Relaxed structures from a DFT study of an O vacancy in a stack of amorphous HfO2 between W(110) electrodes with 6.2 more O per nm²

They can include metastable forms and reference structures, such as a clean host or a free molecule. Learned potentials proposed many of the starting structures, and made any amorphous part.

A periodic cell (Hf52O117W80), relaxed in r2SCAN:
249
Lattice="10.3903 0 0 -0.9665 10.9352 0 -1.0394 0.0606 28.8357" pbc="T T T"
W 7.926 2.593 0.039
W 5.212 3.397 0.023
W 7.737 5.399 0.005
W 5.208 6.041 -0.001
W 2.541 6.711 0.012
W 7.173 10.845 0.036
W 0.158 2.064 0.068
W 2.573 4.08 0.079
W -0.058 4.839 0.363
W 1.621 0.335 2.203
W 6.696 1.696 2.245
W 4.045 2.379 2.189
W 6.488 4.42 2.236
W 3.822 5.112 2.243
W 6.232 7.163 2.19
W 3.585 7.876 2.199
W 0.911 8.55 2.172
W 8.635 9.215 2.192
W 5.991 9.897 2.175
W 3.311 10.607 2.162
W 9.368 1.014 2.252
W 1.41 3.039 2.273
W 9.116 3.733 2.305
W 1.179 5.84 2.3
W 8.863 6.531 2.254
W 5.491 0.685 4.45
W 4.77 8.904 4.433
W 2.838 1.358 4.48
W 0.187 2.041 4.509
W 7.912 2.727 4.496
W 5.253 3.422 4.476
W 2.607 4.1 4.479
W -0.067 4.783 4.492
W 7.67 5.466 4.482
W 5.026 6.169 4.459
W 2.374 6.851 4.483
W -0.302 7.535 4.478
W 7.443 8.214 4.471
W 2.117 9.58 4.476
W -0.537 10.255 4.468
W 7.194 10.933 4.481
W 9.402 0.992 6.738
W 6.72 1.705 6.687
W 4.048 2.378 6.7
W 6.478 4.412 6.709
W 3.845 5.105 6.715
W 1.123 5.799 6.672
W 6.229 7.165 6.687
W 3.603 7.882 6.685
W 0.899 8.576 6.699
W 8.649 9.204 6.747
W 6.001 9.9 6.703
W 3.329 10.585 6.74
W 1.649 0.315 6.786
W 1.401 3.062 6.755
W 9.154 3.748 6.762
W 8.887 6.475 6.776
W 2.307 6.858 8.628
W 5.582 0.715 8.815
W 2.601 4.156 8.849
W 8.048 2.705 8.879
W 7.663 5.467 8.94
W 5.066 6.093 8.911
W -0.186 7.398 8.95
W 7.403 8.162 8.939
W 4.855 8.748 8.948
W 7.215 10.934 8.885
W 0.372 1.991 9.042
W 5.343 3.304 8.961
W -0.47 10.167 8.989
W 3.04 1.415 9.061
W 2.141 9.676 9.069
W 0.05 4.684 9.206
O 3.297 5.894 10.218
O 8.027 9.668 10.308
O 5.505 10.412 10.275
O 3.491 3.104 10.379
O 8.368 4.141 10.406
O 8.059 6.889 10.403
O 3.435 8.721 10.537
O 0.516 0.605 10.626
O 5.676 4.633 10.611
O 0.412 3.223 10.706
O 0.156 6.192 10.772
O 3.06 0.15 10.92
O 8.406 1.468 10.868
Hf 6.866 2.94 11.403
Hf 1.817 7.514 11.404
Hf 3.921 4.707 11.804
Hf 3.886 10.447 11.766
O 0.053 8.361 12.044
Hf 6.983 10.402 12.042
Hf 0.477 10.38 12.075
Hf -0.253 2.103 12.208
Hf 9.05 6.907 12.194
O 6.349 0.984 12.283
O 5.399 9.117 12.52
O 2.323 6.031 12.645
O 2.393 9.182 12.73
O 5.488 3.356 12.903
O 7.886 8.529 12.929
O 8.848 10.954 12.905
O 1.599 1.366 12.952
O 8.193 2.754 13.125
O 4.923 5.971 13.092
O 7.571 5.927 13.318
O 3.096 3.795 13.435
O 0.137 3.569 13.581
O -0.292 5.984 13.698
Hf 6.092 7.557 13.685
O 4.323 0.372 13.764
Hf 6.519 1.864 14.219
Hf 1.485 5.008 14.234
O 0.369 9.673 14.246
O 6.653 10.869 14.224
Hf 3.006 1.917 14.269
Hf 8.717 4.475 14.378
Hf 5.096 4.651 14.691
Hf 8.799 9.658 14.726
Hf 2.35 9.593 14.766
O 4.449 8.551 14.98
O 6.874 3.754 15.076
O 4.676 2.6 15.335
O 7.065 8.561 15.279
O 3.386 5.454 15.546
O 1.889 3.152 15.562
O 5.816 6.426 15.563
O 2.211 0.662 15.721
Hf 5.544 10.084 15.839
O 9.355 3.076 15.932
O 2.188 7.981 15.969
O 6.599 1.167 16.144
O 0.867 5.482 16.124
O 9.798 0.037 16.248
O 8.424 5.585 16.182
O -1.078 8.111 16.25
Hf 0.487 1.809 16.401
O 3.472 10.442 16.396
Hf 4.09 7.185 16.753
Hf 7.444 7.284 16.895
Hf 2.52 4.364 17.232
Hf 0.7 7.374 17.22
Hf 5.365 2.272 17.352
O 4.745 4.241 17.434
O 6.213 9.202 17.46
O 0.603 9.489 17.547
Hf 9.202 4.375 17.563
Hf 1.964 10.952 17.674
O 0.645 3.29 17.815
O 3.391 2.029 17.938
O 2.689 6.298 17.882
O 7.365 3.264 18.057
O 5.71 6.635 18.076
O 0.934 0.919 18.286
O 0 5.763 18.442
Hf -1.241 10.056 18.376
O 5.711 0.614 18.623
O 4.016 8.642 18.594
O 8.275 8.178 18.671
O 7.929 5.624 18.776
O 8.392 0.162 18.947
Hf 6.07 4.831 18.969
O 1.173 7.776 19.245
O 2.327 4.246 19.277
Hf 5.69 9.814 19.392
O 2.198 10.747 19.637
Hf 7.715 1.973 19.693
Hf 1.324 2.507 19.742
O 5.591 2.891 19.691
O -0.815 2.662 19.953
Hf 1.207 5.777 20.052
Hf 2.726 8.549 20.141
Hf 7.93 7.038 20.341
O -0.725 9.888 20.273
Hf 4.61 1.17 20.378
O 6.499 8.505 20.818
O 6.819 0.709 20.945
O 3.026 2.301 20.935
O 6.506 5.52 20.862
O 4.142 9.953 20.884
O 2.823 6.608 21.03
O -0.567 6.653 21.016
O 0.838 4.102 21.274
O 0.803 1.419 21.596
O 7.663 3.061 21.634
O 1.745 9.195 21.837
Hf 0.074 10.273 21.986
Hf -0.682 3.023 22.164
O 4.784 1.191 22.46
O 7.712 7.018 22.581
O 4.002 8.151 22.844
Hf 6.825 1.422 22.925
Hf 2.373 2.324 22.928
Hf 6.994 4.918 22.862
Hf 6.007 8.181 22.918
Hf 3.405 10.106 22.881
Hf 3.239 6.21 23.046
O 9.076 4.83 23.052
Hf -0.616 6.808 23.066
O 2.57 0.251 23.242
O 8.854 1.339 23.172
O -0.875 8.957 23.189
O 5.342 6.119 23.348
O 5.649 10.195 23.317
O 2.965 4.235 23.46
O 1.344 6.776 23.52
O 6.228 3.26 23.691
O 0.546 2.632 23.838
O 3.615 10.247 24.913
O 2.975 2.11 24.972
O 6.073 8.188 24.991
O 0.762 0.175 25.064
O 6.773 1.222 25.097
Hf -0.812 1.447 25.074
O 7.193 5.341 25.123
O -0.886 7.063 25.103
O 3.327 6.406 25.212
O 1.085 9.014 25.207
O 7.789 10.453 25.203
Hf -0.985 9.214 25.322
Hf 2.767 0.086 25.403
O 8.677 3.196 25.472
Hf 2.775 4.057 25.638
O 0.93 4.998 25.57
Hf 5.745 10.176 25.636
O 4.789 4.365 25.738
Hf 1.413 7.057 25.749
Hf 6.492 3.186 25.757
Hf 5.441 6.346 25.869
Hf -1.219 5.107 26.233
O 0.074 6.674 27.313
O 2.856 0.209 27.405
O -0.029 1.051 27.404
O 7.307 4.146 27.371
O 4.781 7.672 27.393
O -0.61 9.161 27.395
O 4.618 10.451 27.429
O 5.295 2.349 27.468
O 2.499 3.028 27.462
O 2.149 8.277 27.47
O 7.032 9.691 27.47
O -0.269 3.825 27.662
W 6.521 8.055 28.74
W 3.771 8.853 28.745
W 4.488 0.662 28.775
W 1.771 1.362 28.757
W -1.209 7.546 28.777
W 1.123 9.559 28.761
W -1.604 10.369 28.752

A periodic cell (Hf52O118W80), relaxed in r2SCAN:
250
Lattice="10.3903 0 0 -0.9665 10.9352 0 -1.0394 0.0606 28.8357" pbc="T T T"
W 7.856 2.592 0.038
W 5.143 3.392 0.01
W 7.664 5.398 0.01
W 2.479 6.709 0.013
W 7.108 10.85 0.045
W 0.093 2.057 0.06
W 2.508 4.075 0.072
W -0.132 4.833 0.345
W 1.553 0.34 2.195
W 9.302 1.015 2.243
W 6.625 1.699 2.239
W 3.976 2.382 2.178
W 6.416 4.419 2.227
W 3.751 5.109 2.234
W 8.794 6.528 2.244
W 6.162 7.164 2.18
W 3.511 7.877 2.187
W 0.839 8.552 2.157
W 8.571 9.215 2.182
W 5.92 9.898 2.168
W 3.239 10.61 2.151
W 1.338 3.039 2.26
W 9.047 3.731 2.294
W 1.102 5.836 2.283
W 5.413 0.693 4.427
W 4.948 6.17 4.436
W 7.368 8.213 4.444
W 4.692 8.909 4.412
W 2.759 1.36 4.466
W 0.109 2.044 4.501
W 7.84 2.731 4.479
W 5.175 3.423 4.462
W 2.527 4.102 4.464
W -0.144 4.781 4.478
W 7.592 5.467 4.467
W 2.293 6.853 4.462
W -0.381 7.527 4.465
W 2.037 9.582 4.451
W -0.614 10.255 4.45
W 7.12 10.936 4.46
W 3.505 7.882 6.648
W 5.919 9.886 6.639
W 9.322 0.995 6.731
W 6.641 1.705 6.665
W 3.967 2.392 6.687
W 1.319 3.068 6.747
W 6.401 4.423 6.697
W 3.755 5.106 6.685
W 1.034 5.798 6.663
W 6.156 7.168 6.657
W 0.817 8.574 6.668
W 8.568 9.198 6.714
W 3.248 10.586 6.705
W 1.571 0.321 6.781
W 9.059 3.762 6.758
W 8.814 6.473 6.761
W 2.212 6.871 8.602
W 5.5 0.698 8.738
W 4.956 6.147 8.826
W 7.132 10.929 8.845
W 7.949 2.686 8.879
W 2.547 4.162 8.851
W -0.296 7.396 8.931
W 7.335 8.145 8.892
W 4.776 8.781 8.906
W -0.518 10.142 8.936
W 0.309 2.048 9.021
W 5.298 3.313 8.962
W 7.515 5.415 9.02
W 2.09 9.651 9.019
W 3.03 1.453 9.053
W -0.072 4.664 9.204
O 3.245 5.888 10.142
O 7.964 9.642 10.222
O 5.387 10.367 10.201
O 5.769 4.916 10.346
O 3.571 3.192 10.367
O 8.326 4.087 10.383
O 8.035 6.915 10.391
O 0.671 0.632 10.461
O 8.334 1.304 10.536
O 3.392 8.691 10.528
O 0.371 3.231 10.721
O 3.185 0.117 10.825
O 0.128 6.214 10.755
Hf 1.801 7.517 11.392
Hf 6.863 2.712 11.523
Hf 4.08 4.842 11.786
O 0.047 8.511 11.833
Hf 3.9 10.341 11.897
Hf 6.99 10.455 11.9
Hf 0.557 10.471 11.993
O 6.294 0.9 12.18
Hf 9.079 7.083 12.159
Hf -0.024 2.237 12.424
O 9.886 0.049 12.541
O 5.452 9.133 12.511
O 2.518 6.088 12.594
O 5.58 3.626 12.719
O 2.357 9.114 12.77
O 1.805 1.441 12.89
O 8.365 2.553 12.879
O 7.91 8.693 12.862
O 5.102 6.083 13.096
O 3.212 3.829 13.357
O 7.807 6.183 13.531
O 0.182 3.871 13.633
O -0.023 6.367 13.587
O 4.23 0.265 13.752
Hf 6.216 7.669 13.778
Hf 1.726 5.126 14.225
O 0.303 9.763 14.176
O 6.806 10.933 14.199
Hf 3.218 1.982 14.291
Hf 8.75 10.106 14.539
O -0.364 1.355 14.553
Hf 5.361 4.621 14.605
Hf 9.117 5.114 14.702
Hf 2.233 9.649 14.804
Hf 8.08 2.05 14.853
O 7.247 3.911 14.866
O 4.596 8.576 14.963
O 7.374 8.618 15.319
O 4.752 2.774 15.434
O 1.977 3.19 15.526
O 3.517 5.401 15.518
O 5.908 6.462 15.604
O 2.319 0.678 15.693
Hf 5.53 10.191 15.768
O 0.602 5.583 15.899
O 2.295 7.911 15.852
O 9.324 3.122 16.126
O 6.813 1.259 16.214
Hf 0.6 1.743 16.352
O 3.555 10.507 16.372
O 8.42 5.661 16.501
O -1.524 10.831 16.471
Hf 4.17 7.184 16.706
Hf 7.393 7.382 17.058
O -1.063 8.052 17.163
Hf 2.768 4.211 17.259
Hf 0.861 7.314 17.261
O 6.081 9.205 17.338
Hf 5.468 2.289 17.377
O 0.868 9.458 17.391
O 4.831 4.237 17.589
Hf 3.038 0.044 17.704
O 0.823 3.28 17.748
O 2.725 6.214 17.756
O 3.458 2.082 17.919
Hf 9.279 4.289 17.857
O 7.324 3.288 18.092
O 5.737 6.59 18.14
O 1.051 0.848 18.293
Hf -1.131 9.889 18.303
O 0.135 5.7 18.479
O 4.078 8.577 18.624
O 5.829 0.623 18.655
O 8.487 0.131 18.982
O 8.001 5.628 19.024
O 7.721 8.418 18.961
Hf 6.123 4.823 19.103
O 2.394 4.241 19.316
O 1.276 7.732 19.262
Hf 5.878 9.71 19.394
O -0.836 2.877 19.64
O 2.296 10.7 19.636
Hf 7.743 1.915 19.687
Hf 1.341 2.499 19.692
O 5.649 2.865 19.806
Hf 1.268 5.757 20.114
Hf 2.819 8.554 20.162
O -0.602 9.735 20.239
Hf 4.692 1.12 20.413
Hf 7.884 7.069 20.494
O 3.02 2.199 20.918
O 4.207 9.944 20.929
O 6.91 0.659 20.994
O 6.452 5.541 21.007
O -0.548 6.668 21.041
O 6.393 8.475 21.029
O 2.896 6.594 21.067
O 0.861 4.055 21.297
O 0.705 1.416 21.515
O 7.772 3 21.623
O 1.784 9.197 21.854
Hf 0.092 10.261 21.942
Hf -0.639 3.024 22.24
O 4.828 1.189 22.485
O 7.737 7.025 22.683
Hf 6.88 1.394 22.938
Hf 2.387 2.332 22.906
O 3.996 8.154 22.949
Hf 3.414 10.11 22.894
Hf 7.015 4.938 22.954
Hf 6 8.178 23.028
O 9.107 4.837 23.103
Hf 3.27 6.214 23.077
Hf -0.573 6.817 23.07
O 2.563 0.274 23.224
O 8.892 1.323 23.232
O -0.848 8.965 23.175
O 5.664 10.193 23.395
O 2.983 4.232 23.455
O 5.355 6.125 23.474
O 1.374 6.77 23.539
O 6.274 3.243 23.69
O 0.577 2.631 23.86
O 3.61 10.27 24.933
O 2.999 2.117 24.957
O 0.764 0.18 25.074
O 6.81 1.226 25.136
Hf -0.824 1.422 25.146
O -0.869 7.074 25.104
O 6.077 8.193 25.106
O 7.207 5.34 25.153
O 1.096 9.019 25.208
O 7.792 10.433 25.242
O 3.312 6.373 25.26
Hf -0.973 9.216 25.3
Hf 2.766 0.107 25.394
O 8.679 3.201 25.48
Hf 2.774 4.054 25.634
O 0.919 4.995 25.574
O 4.792 4.346 25.732
Hf 5.727 10.185 25.668
Hf 6.49 3.176 25.768
Hf 1.407 7.063 25.763
Hf 5.421 6.34 25.903
Hf -1.204 5.107 26.201
O 0.041 6.671 27.31
O 2.798 0.216 27.4
O -0.101 1.053 27.381
O 7.263 4.141 27.392
O 4.715 7.665 27.412
O -0.666 9.152 27.389
O 4.561 10.45 27.441
O 5.239 2.341 27.465
O 2.441 3.025 27.45
O 2.095 8.286 27.479
O 6.984 9.708 27.496
O -0.311 3.828 27.659
W 1.697 1.357 28.745
W 6.451 8.052 28.746
W 3.707 8.853 28.75
W -1.669 10.362 28.743
W 4.422 0.664 28.771
W 4.093 6.094 28.829
W -1.273 7.534 28.761
W 1.055 9.563 28.754

A periodic cell (Hf52O117W80), relaxed in HSE06:
249
Lattice="10.3903 0 0 -0.9665 10.9352 0 -1.0394 0.0606 28.8357" pbc="T T T"
W 7.888 2.591 0.039
W 7.718 5.39 0.008
W 5.175 6.036 0.008
W 2.514 6.716 0.02
W 7.144 10.835 0.044
W 0.139 2.056 0.087
W 5.178 3.373 0.054
W 2.543 4.073 0.104
W -0.08 4.84 0.373
W 1.594 0.333 2.211
W 9.34 1.019 2.249
W 4.017 2.376 2.201
W 6.461 4.42 2.239
W 6.205 7.157 2.192
W 3.561 7.874 2.202
W 0.882 8.547 2.174
W 8.607 9.215 2.196
W 5.967 9.898 2.178
W 3.282 10.606 2.166
W 6.671 1.696 2.252
W 1.381 3.037 2.278
W 9.088 3.737 2.302
W 3.789 5.113 2.252
W 1.148 5.841 2.303
W 8.835 6.534 2.252
W 5.459 0.695 4.445
W 4.734 8.912 4.428
W 2.806 1.363 4.479
W 0.156 2.052 4.5
W 7.882 2.736 4.487
W 5.221 3.432 4.473
W 2.578 4.109 4.476
W -0.099 4.796 4.484
W 7.638 5.473 4.47
W 4.994 6.179 4.455
W 2.343 6.858 4.487
W -0.331 7.545 4.468
W 7.413 8.221 4.464
W 2.087 9.586 4.478
W -0.568 10.264 4.462
W 7.162 10.941 4.477
W 9.366 1.007 6.719
W 6.677 1.724 6.67
W 4.011 2.389 6.688
W 1.367 3.082 6.735
W 9.121 3.761 6.74
W 6.444 4.432 6.688
W 3.814 5.114 6.715
W 1.092 5.822 6.664
W 6.187 7.181 6.671
W 3.568 7.89 6.685
W 0.86 8.587 6.697
W 8.616 9.213 6.724
W 5.961 9.919 6.682
W 3.295 10.591 6.734
W 1.611 0.324 6.766
W 8.858 6.489 6.759
W 2.272 6.866 8.621
W 8.134 0.024 8.823
W 5.555 0.732 8.789
W 2.579 4.185 8.831
W 8.007 2.747 8.853
W 5.305 3.324 8.949
W 7.64 5.497 8.892
W 5.038 6.108 8.912
W 7.366 8.197 8.885
W 4.81 8.772 8.945
W 2.996 1.44 9.017
W 0.352 2.017 9.013
W -0.244 7.402 8.95
W -0.509 10.206 8.96
W 2.105 9.696 9.062
W 0.021 4.703 9.185
O 3.264 5.875 10.204
O 8.002 9.712 10.227
O 3.517 3.118 10.292
O 8.184 6.964 10.282
O 5.452 10.435 10.261
O 8.344 4.179 10.356
O 3.396 8.744 10.537
O 0.484 0.646 10.578
O 5.635 4.644 10.593
O 0.392 3.248 10.653
O 8.354 1.525 10.779
O 0.162 6.184 10.764
O 3.024 0.178 10.883
Hf 6.823 2.968 11.368
Hf 1.795 7.525 11.396
Hf 3.924 4.745 11.84
Hf 3.825 10.463 11.774
Hf 6.898 10.409 11.917
O 0.026 8.381 12.004
Hf 0.442 10.398 12
Hf -0.288 2.157 12.156
Hf 9.047 6.935 12.163
O 6.305 1.02 12.267
O 5.359 9.154 12.509
O 2.348 6.075 12.663
O 2.302 9.223 12.717
O 9.727 0.079 12.773
O 7.826 8.577 12.831
O 5.475 3.414 12.905
O 1.509 1.334 12.965
O 8.17 2.791 13.068
O 4.927 5.986 13.156
O 2.947 3.717 13.268
O 7.57 5.972 13.264
O 0.101 3.639 13.485
O 4.251 0.356 13.736
O -0.281 6.047 13.691
Hf 6.09 7.593 13.701
Hf 2.962 1.923 14.236
Hf 6.51 1.944 14.187
Hf 1.488 5.012 14.213
O 0.22 9.672 14.228
O 6.67 10.915 14.176
Hf 8.714 4.527 14.333
Hf 8.639 9.892 14.515
Hf 5.125 4.712 14.799
Hf 2.21 9.623 14.777
O 4.477 8.564 14.888
O 6.911 3.77 15.068
O 4.669 2.616 15.238
O 7.249 8.582 15.278
O 1.824 3.117 15.496
O 3.31 5.291 15.466
O 5.801 6.52 15.616
O 2.235 0.589 15.731
Hf 5.462 10.115 15.72
O 9.416 3.145 15.867
O 2.204 7.996 15.977
O 6.56 1.187 16.119
O 8.43 5.708 16.074
O 0.819 5.433 16.199
O 8.836 10.944 16.212
O 3.448 10.391 16.323
Hf 0.48 1.801 16.406
Hf 4.18 7.412 16.873
Hf 7.406 7.312 17.022
O -1.042 8.116 17.113
Hf 2.482 4.334 17.2
Hf 5.274 2.244 17.298
O 5.001 4.238 17.295
O 5.849 9.033 17.287
Hf -0.988 4.563 17.415
Hf 0.93 7.392 17.477
O 3.287 2.211 17.658
Hf 3.042 0.102 17.751
O 0.643 3.24 17.843
O 2.819 6.276 17.807
O 0.873 9.466 17.799
O 5.699 6.588 18.129
O 0.906 0.851 18.205
O 7.791 3.448 18.224
Hf -1.179 9.946 18.263
O 5.22 0.479 18.52
O 0.16 5.746 18.554
O 8.028 5.935 18.632
O 8.281 0.193 18.739
O 4 8.56 18.724
Hf 6.283 4.808 18.87
O 7.646 8.534 18.866
O 2.356 4.172 19.264
O 5.742 2.804 19.435
Hf 5.742 9.767 19.352
O 1.463 7.624 19.502
Hf 7.932 1.973 19.669
O 2.852 0.554 19.758
Hf 1.532 2.307 19.784
O -0.604 2.387 20.14
Hf 1.277 5.609 20.194
O -0.775 9.789 20.222
Hf 4.665 1.266 20.428
Hf 7.888 7.133 20.373
Hf 3.071 8.187 20.46
O 6.842 0.708 20.829
O 6.684 5.459 20.795
O 4.038 10.046 20.798
O 6.263 8.439 20.918
O -0.597 6.657 21.01
O 3.235 2.565 21.129
O 3.007 6.238 21.135
O 0.92 4.03 21.406
O 7.753 3.011 21.632
O 1.001 1.355 21.684
O 1.829 9.192 21.721
Hf 0.159 10.216 21.871
Hf -0.586 2.953 22.222
O 4.866 1.163 22.514
O 7.733 7.043 22.587
O 3.981 8.101 22.642
Hf 7.078 4.885 22.848
Hf 6.908 1.371 22.904
Hf 3.457 10.11 22.867
Hf 2.46 2.269 23.008
Hf -0.561 6.804 23.043
Hf 5.998 8.109 22.968
O 9.123 4.817 23.055
O 8.919 1.268 23.191
Hf 3.306 6.082 23.162
O -0.762 8.951 23.169
O 2.636 0.164 23.291
O 5.387 6.075 23.302
O 5.666 10.143 23.3
O 1.395 6.735 23.515
O 2.975 4.177 23.612
O 6.326 3.223 23.67
O 0.587 2.563 23.91
O 3.662 10.169 24.914
O 6.008 8.146 25.044
O 0.812 0.139 25.147
O 6.802 1.18 25.075
Hf -0.767 1.396 25.109
O 3.038 2.049 25.053
O 7.235 5.312 25.134
O -0.847 7.037 25.086
O 1.125 8.964 25.237
O 7.821 10.388 25.208
O 3.376 6.387 25.273
Hf -0.931 9.183 25.316
Hf 1.855 10.953 25.43
O 8.705 3.155 25.491
O 0.964 4.97 25.612
Hf 6.534 3.147 25.744
Hf 2.815 4.011 25.74
O 4.84 4.331 25.734
Hf 5.759 10.146 25.657
Hf 1.442 7.015 25.778
Hf 5.493 6.29 25.98
Hf -1.188 5.083 26.229
O 0.069 6.682 27.314
O 2.837 0.187 27.444
O 7.257 4.117 27.38
O 4.766 7.656 27.45
O -0.623 9.152 27.418
O 4.599 10.432 27.447
O -0.038 1.028 27.45
O 5.251 2.315 27.508
O 2.466 2.982 27.52
O 2.144 8.281 27.508
O 7.02 9.692 27.494
O -0.29 3.817 27.686
W 4.47 0.657 28.778
W 1.754 1.356 28.773
W -1.22 7.54 28.78
W 6.493 8.051 28.75
W 3.754 8.845 28.765
W 1.11 9.56 28.772
W -1.636 10.356 28.761

A periodic cell (Hf52O117W80), relaxed in HSE06:
249
Lattice="10.3903 0 0 -0.9665 10.9352 0 -1.0394 0.0606 28.8357" pbc="T T T"
W 7.905 2.598 0.022
W 5.184 3.384 0.032
W 7.712 5.382 -0.002
W 2.517 6.717 0.015
W 0.155 2.054 0.058
W 2.544 4.073 0.094
W 7.144 10.835 0.05
W -0.078 4.835 0.371
W 1.601 0.345 2.21
W 9.347 1.024 2.244
W 6.679 1.7 2.244
W 4.029 2.384 2.192
W 6.468 4.422 2.228
W 3.798 5.112 2.238
W 8.837 6.529 2.249
W 6.212 7.162 2.187
W 3.563 7.879 2.186
W 0.891 8.553 2.168
W 8.617 9.222 2.194
W 5.973 9.9 2.175
W 3.291 10.615 2.156
W 1.385 3.038 2.267
W 9.094 3.728 2.297
W 1.15 5.84 2.297
W 5.466 0.695 4.438
W 5.001 6.174 4.437
W 4.745 8.915 4.421
W 2.81 1.362 4.468
W 0.151 2.048 4.511
W 7.884 2.732 4.491
W 5.23 3.425 4.47
W 2.581 4.103 4.459
W -0.103 4.78 4.479
W 7.642 5.463 4.473
W 2.346 6.856 4.463
W -0.339 7.534 4.472
W 7.417 8.217 4.454
W 2.086 9.59 4.456
W -0.567 10.259 4.454
W 7.17 10.939 4.476
W 1.092 5.81 6.637
W 3.563 7.897 6.636
W 9.369 1.001 6.738
W 6.696 1.713 6.686
W 4.027 2.392 6.689
W 1.373 3.075 6.731
W 6.451 4.421 6.709
W 3.812 5.108 6.677
W 6.217 7.169 6.67
W 0.875 8.598 6.659
W 8.613 9.215 6.738
W 5.977 9.889 6.665
W 3.307 10.599 6.722
W 1.616 0.329 6.778
W 9.102 3.768 6.789
W 8.864 6.483 6.766
W 2.268 6.879 8.574
W 5.558 0.689 8.775
W 2.589 4.194 8.82
W 4.978 6.139 8.823
W 7.985 2.671 8.927
W -0.213 7.436 8.877
W 7.375 8.122 8.945
W 4.816 8.761 8.897
W 7.176 10.939 8.897
W 3.072 1.479 9.045
W 0.356 2.063 8.994
W 5.324 3.309 8.999
W 2.111 9.711 9.042
W -0.485 10.186 8.958
W 0.015 4.708 9.145
W 7.505 5.394 9.074
O 3.28 5.896 10.116
O 5.477 10.347 10.195
O 3.58 3.202 10.348
O 7.979 9.635 10.275
O 5.763 4.915 10.362
O 8.249 4.025 10.478
O 7.831 6.843 10.512
O 3.393 8.707 10.483
O 0.534 0.676 10.561
O 8.36 1.328 10.691
O 0.386 3.316 10.675
O 0.045 6.282 10.682
O 3.05 0.18 10.865
Hf 1.729 7.535 11.326
Hf 6.842 2.699 11.562
Hf 3.855 10.42 11.709
Hf 4.034 4.825 11.759
O -0.023 8.438 11.972
Hf 0.468 10.435 12.016
Hf 6.956 10.467 11.978
Hf 8.994 6.999 12.142
O 6.27 0.877 12.199
Hf -0.136 2.179 12.188
O 2.416 6.062 12.535
O 5.395 9.138 12.49
O 2.328 9.148 12.666
O 9.836 0.045 12.77
O 5.545 3.634 12.772
O 7.861 8.632 12.924
O 1.632 1.43 12.964
O 8.352 2.418 13.018
O 4.99 6.056 13.149
O 3.106 3.786 13.271
O -0.16 6.065 13.428
O 4.17 0.312 13.689
O 0.103 3.632 13.688
O 7.682 6.174 13.661
Hf 6.058 7.664 13.712
Hf 1.588 5.023 14.114
Hf 3.157 1.987 14.217
O 0.327 9.754 14.187
O 6.749 10.847 14.22
Hf 5.371 4.611 14.637
Hf 8.732 9.718 14.576
Hf 2.271 9.643 14.659
Hf 9.018 5.019 14.755
Hf 8.074 1.873 14.945
O 4.387 8.565 14.9
O 7.19 3.786 14.97
O 6.993 8.671 15.278
O 4.626 2.85 15.489
O 1.972 3.243 15.517
O 3.429 5.431 15.487
O 9.685 0.561 15.671
O 2.288 0.718 15.68
O 0.475 5.601 15.775
O 5.762 6.486 15.764
Hf 5.467 10.107 15.779
O 2.102 7.96 15.866
O 9.364 3.087 16.067
O -1.145 8.12 16.055
O 6.639 1.184 16.152
Hf 0.684 1.893 16.37
O 3.448 10.378 16.38
O 8.331 5.601 16.626
Hf 3.89 7.209 16.57
Hf 7.412 7.422 16.921
Hf 0.554 7.359 17.105
Hf 2.801 4.257 17.256
Hf 5.421 2.307 17.37
O 6.085 9.162 17.42
O 0.518 9.508 17.448
Hf 1.944 10.939 17.619
O 4.843 4.32 17.678
O 2.56 6.223 17.703
O 0.878 3.385 17.755
O 3.432 2.041 17.941
Hf 9.257 4.192 17.916
O 7.273 3.15 18.027
O 0.967 0.914 18.21
O -0.003 5.78 18.366
O 5.769 0.606 18.618
O 6.403 6.648 18.597
O 8.521 8.125 18.658
O 4.02 8.452 18.671
Hf -1.089 10.03 18.726
O 7.49 10.919 18.898
O 1.173 7.8 19.14
Hf 6.198 4.711 19.222
O 2.41 4.294 19.332
O -0.814 2.615 19.385
Hf 5.65 9.707 19.403
O 8.187 5.053 19.456
O 2.214 10.685 19.546
Hf 7.744 1.825 19.649
Hf 1.349 2.585 19.739
O 5.663 2.79 19.845
Hf 1.178 5.828 19.993
Hf 2.644 8.597 20.162
Hf 7.868 6.947 20.302
Hf 4.624 1.118 20.383
O -0.662 9.962 20.555
O 6.508 8.488 20.821
O 6.927 0.519 20.923
O 3.017 2.227 20.948
O 4.11 9.943 20.865
O -0.529 6.71 21.012
O 0.655 4.069 21.098
O 6.325 5.476 21.081
O 2.701 6.666 21.072
O 7.902 2.78 21.516
O 0.758 1.517 21.648
O 1.722 9.295 21.913
Hf 0.073 10.382 22.313
O 4.897 1.169 22.425
Hf -0.634 3.037 22.352
O 7.724 7.036 22.548
O 4.03 8.171 22.809
Hf 6.954 1.346 22.878
Hf 6.033 8.194 22.94
Hf 3.457 10.132 22.905
Hf 2.416 2.393 22.983
Hf 6.967 5.02 23.018
Hf -0.607 6.843 23.036
O 9.063 4.867 23.063
Hf 3.225 6.269 23.079
O 2.68 0.349 23.265
O 8.943 1.319 23.321
O -0.93 8.928 23.264
O 5.679 10.18 23.341
O 2.983 4.287 23.435
O 5.339 6.197 23.503
O 6.391 3.222 23.615
O 1.344 6.81 23.562
O 0.619 2.714 23.937
O 0.759 0.132 24.826
O 3.592 10.253 24.932
O 2.992 2.147 25.007
O 6.1 8.222 25.024
O 6.743 1.203 25.085
O 7.207 5.376 25.144
O -0.883 7.058 25.109
O 3.316 6.414 25.236
Hf -0.77 1.446 25.259
O 1.058 9.038 25.254
O 7.811 10.482 25.328
Hf 2.761 0.096 25.417
Hf -1.006 9.178 25.373
O 8.676 3.217 25.457
O 0.946 5.017 25.604
Hf 6.502 3.157 25.737
Hf 2.795 4.096 25.722
O 4.826 4.355 25.663
Hf 5.761 10.19 25.694
Hf 1.401 7.059 25.781
Hf 5.427 6.36 25.892
Hf -1.228 5.126 26.265
O 0.016 1.064 27.336
O 0.051 6.701 27.322
O 2.839 0.212 27.413
O 7.26 4.136 27.353
O 4.763 7.679 27.404
O -0.612 9.176 27.434
O 4.598 10.44 27.448
O 5.263 2.337 27.485
O 2.483 3.02 27.486
O 2.128 8.29 27.492
O 7.019 9.676 27.52
O -0.289 3.825 27.669
W 4.472 0.66 28.777
W 1.752 1.366 28.751
W 4.137 6.093 28.817
W -1.235 7.529 28.793
W 6.475 8.033 28.752
W 3.746 8.846 28.751
W 1.103 9.566 28.768
W -1.626 10.371 28.772
